Relaxed structures from a DFT study of S substituting for Si at the coincidence interface of C54 TiSi2(001) with Ru(0001)

They can include metastable forms and reference structures, such as a clean host or a free molecule. Learned potentials proposed many of the starting structures, and made any amorphous part.

A slab (Ru48SSi55Ti28), relaxed in r2SCAN with the first 24 atoms held:
132
Lattice="9.5153 0 0 4.7153 8.2648 0 0 0 34.15" pbc="T T F"
Ru 4.803 2.753 12.722
Ru 9.56 2.753 12.722
Ru 7.16 6.886 12.722
Ru 11.917 6.886 12.722
Ru 0.071 0.02 12.765
Ru 4.828 0.02 12.765
Ru 2.451 1.391 12.802
Ru 7.209 1.391 12.802
Ru 2.429 4.152 12.765
Ru 7.186 4.152 12.765
Ru 4.808 5.523 12.802
Ru 9.566 5.523 12.802
Si 1.7 2.829 14.694
Si 6.458 2.829 14.694
Si 4.114 4.127 14.698
Si 8.872 4.127 14.698
Si 4.057 6.962 14.694
Si 8.815 6.962 14.694
Si 6.471 8.259 14.698
Si 11.229 8.259 14.698
Ti 4.128 1.396 14.869
Ti 8.885 1.396 14.869
Ti 6.485 5.529 14.869
Ti 11.243 5.529 14.869
Ru 1.663 0.003 6.504
Ru 6.421 0.004 6.504
Ru 4.032 1.383 6.506
Ru 8.79 1.383 6.506
Ru 1.649 2.764 6.504
Ru 6.407 2.764 6.504
Ru 4.021 4.136 6.504
Ru 8.779 4.136 6.504
Ru 6.389 5.515 6.506
Ru 11.147 5.515 6.506
Ru 4.007 6.897 6.504
Ru 8.765 6.897 6.504
Ru 0.073 0.011 8.525
Ru 4.83 0.011 8.526
Ru 2.445 1.387 8.525
Ru 7.203 1.387 8.525
Ru 4.816 2.761 8.522
Ru 9.574 2.761 8.523
Ru 2.431 4.144 8.525
Ru 7.188 4.144 8.525
Ru 4.803 5.519 8.524
Ru 9.561 5.519 8.524
Ru 7.174 6.894 8.523
Ru 11.931 6.894 8.523
Ru 1.664 0.004 10.62
Ru 6.421 0.004 10.62
Ru 4.026 1.385 10.639
Ru 8.784 1.385 10.639
Ru 1.639 2.765 10.62
Ru 6.396 2.765 10.62
Ru 4.021 4.136 10.619
Ru 8.779 4.136 10.619
Ru 6.384 5.517 10.639
Ru 11.142 5.517 10.639
Ru 3.996 6.897 10.62
Ru 8.754 6.897 10.62
Si 0.667 0.799 16.945
Si 5.424 0.798 16.947
Ti 5.359 3.55 16.916
Ti 10.118 3.551 16.917
Si 3.025 4.93 16.947
Si 7.782 4.93 16.944
Ti 7.717 7.684 16.917
Ti 12.476 7.683 16.914
Si 2.936 2.163 16.959
Si 7.694 2.163 16.957
Si 5.293 6.298 16.956
Si 10.052 6.298 16.959
Si 3.05 0.811 19.082
Si 7.805 0.812 19.076
Si 10.094 2.15 19.072
Si 5.337 2.152 19.073
Ti 2.993 3.545 19.085
Ti 7.752 3.548 19.079
Si 5.401 4.946 19.077
Si 10.162 4.944 19.085
Si 7.697 6.281 19.072
Si 12.45 6.282 19.073
Ti 5.35 7.68 19.081
Ti 10.108 7.678 19.087
Si 4.167 0.071 21.217
Si 8.92 0.079 21.206
Ti 1.809 1.48 21.217
Ti 6.566 1.471 21.21
Si 4.214 2.87 21.212
Si 8.969 2.88 21.206
Si 6.523 4.226 21.193
Si 11.284 4.221 21.208
Ti 4.165 5.614 21.221
Ti 8.925 5.611 21.227
Si 6.571 6.998 21.198
Si 11.335 7.005 21.214
Si 1.838 0.057 23.319
Ti 4.206 1.465 23.333
Ti 8.943 1.484 23.314
Si 6.574 2.904 23.305
Si 4.143 4.212 23.343
Ti 6.552 5.614 23.318
Ti 11.3 5.603 23.333
Si 6.564 0.053 23.356
Si 1.801 2.879 23.356
Si 8.918 4.202 23.365
Si 4.16 7.03 23.367
Si 8.956 7.008 23.38
Si 0.622 0.675 25.358
Si 2.995 2.222 25.378
Si 7.657 2.156 25.382
Si 5.338 6.247 25.428
Si 5.407 0.748 25.467
Ti 5.36 3.518 25.52
Si 2.969 4.943 25.461
Si 7.754 4.935 25.456
Si 10.104 6.242 25.508
Ti 10.113 3.483 25.576
Ti 7.712 7.707 25.558
Ti 12.476 7.724 25.63
Si 1.863 1.444 27.319
Si 8.913 1.54 27.407
Ti 3.227 3.508 27.531
Ti 7.441 3.516 27.527
Si 10.093 5.015 27.621
Si 5.387 5.112 27.569
Si 7.712 6.107 27.589
Ti 5.29 7.56 27.578
Ti 10.094 7.708 27.554
S 5.286 2.112 27.719
Si 12.495 6.023 27.671
Si 12.419 8.154 28.553

A slab (Ru48SSi55Ti28), relaxed in r2SCAN with the first 24 atoms held:
132
Lattice="9.5153 0 0 4.7153 8.2648 0 0 0 34.15" pbc="T T F"
Ru 4.803 2.753 12.722
Ru 9.56 2.753 12.722
Ru 7.16 6.886 12.722
Ru 11.917 6.886 12.722
Ru 0.071 0.02 12.765
Ru 4.828 0.02 12.765
Ru 2.451 1.391 12.802
Ru 7.209 1.391 12.802
Ru 2.429 4.152 12.765
Ru 7.186 4.152 12.765
Ru 4.808 5.523 12.802
Ru 9.566 5.523 12.802
Si 1.7 2.829 14.694
Si 6.458 2.829 14.694
Si 4.114 4.127 14.698
Si 8.872 4.127 14.698
Si 4.057 6.962 14.694
Si 8.815 6.962 14.694
Si 6.471 8.259 14.698
Si 11.229 8.259 14.698
Ti 4.128 1.396 14.869
Ti 8.885 1.396 14.869
Ti 6.485 5.529 14.869
Ti 11.243 5.529 14.869
Ru 1.663 0.003 6.504
Ru 6.421 0.004 6.504
Ru 4.032 1.383 6.506
Ru 8.79 1.383 6.506
Ru 1.649 2.764 6.504
Ru 6.407 2.764 6.504
Ru 4.021 4.136 6.504
Ru 8.778 4.136 6.504
Ru 6.39 5.515 6.506
Ru 11.148 5.515 6.506
Ru 4.007 6.897 6.504
Ru 8.765 6.897 6.504
Ru 0.073 0.011 8.525
Ru 4.831 0.011 8.525
Ru 2.446 1.387 8.525
Ru 7.203 1.387 8.524
Ru 4.816 2.761 8.523
Ru 9.574 2.761 8.523
Ru 2.431 4.144 8.525
Ru 7.189 4.144 8.526
Ru 4.803 5.519 8.525
Ru 9.561 5.519 8.525
Ru 7.174 6.894 8.523
Ru 11.932 6.894 8.523
Ru 1.664 0.004 10.62
Ru 6.421 0.004 10.62
Ru 4.026 1.385 10.639
Ru 8.784 1.385 10.639
Ru 1.639 2.765 10.62
Ru 6.396 2.765 10.62
Ru 4.021 4.136 10.62
Ru 8.779 4.136 10.619
Ru 6.384 5.517 10.639
Ru 11.142 5.517 10.639
Ru 3.997 6.897 10.62
Ru 8.754 6.897 10.62
Si 0.666 0.8 16.945
Si 5.423 0.798 16.946
Ti 5.359 3.552 16.913
Ti 10.116 3.553 16.917
Si 3.023 4.929 16.946
Si 7.781 4.931 16.949
Ti 7.716 7.683 16.918
Ti 12.474 7.684 16.915
Si 2.935 2.166 16.958
Si 7.691 2.172 16.954
Si 5.291 6.296 16.956
Si 10.05 6.296 16.959
Si 3.045 0.81 19.083
Si 7.79 0.815 19.069
Si 5.332 2.151 19.067
Si 10.088 2.155 19.071
Ti 2.987 3.547 19.087
Ti 7.744 3.548 19.092
Si 5.405 4.943 19.075
Si 10.159 4.946 19.085
Si 7.692 6.282 19.079
Si 12.448 6.288 19.067
Ti 5.35 7.678 19.078
Ti 10.103 7.679 19.085
Si 4.16 0.085 21.213
Si 8.924 0.12 21.166
Ti 1.806 1.48 21.212
Ti 6.558 1.487 21.211
Si 4.217 2.868 21.204
Si 8.968 2.868 21.214
Si 6.513 4.22 21.226
Si 11.273 4.216 21.217
Ti 4.162 5.604 21.199
Ti 8.921 5.611 21.225
Si 6.568 6.998 21.218
Si 11.325 7.004 21.208
Si 4.149 7.054 23.229
Si 1.799 0.088 23.324
Si 6.495 0.085 23.329
Ti 4.181 1.489 23.336
Ti 8.936 1.455 23.334
Si 4.093 4.169 23.319
Si 8.935 4.182 23.346
Ti 11.313 5.625 23.343
Si 1.832 2.887 23.363
Si 6.587 2.885 23.363
Ti 6.526 5.607 23.39
Si 8.913 7.018 23.354
S 5.28 6.211 25.381
Ti 12.509 7.641 25.405
Si 0.687 0.849 25.474
Si 5.389 0.826 25.461
Si 7.709 2.078 25.484
Si 2.972 2.16 25.515
Ti 5.364 3.623 25.506
Si 7.868 4.831 25.485
Si 2.928 4.913 25.494
Si 10.07 6.311 25.456
Ti 7.656 7.616 25.544
Ti 10.121 3.483 25.568
Ti 5.316 7.4 27.395
Si 7.762 0.652 27.634
Si 5.438 2.112 27.64
Ti 7.943 3.397 27.619
Ti 3.088 3.66 27.628
Si 10.157 5.137 27.591
Si 7.662 5.975 27.616
Ti 10.003 7.725 27.576
Si 3.011 0.986 27.655
Si 10.088 1.77 27.71
Si 12.306 6.462 27.721
Si 5.605 4.427 28.068
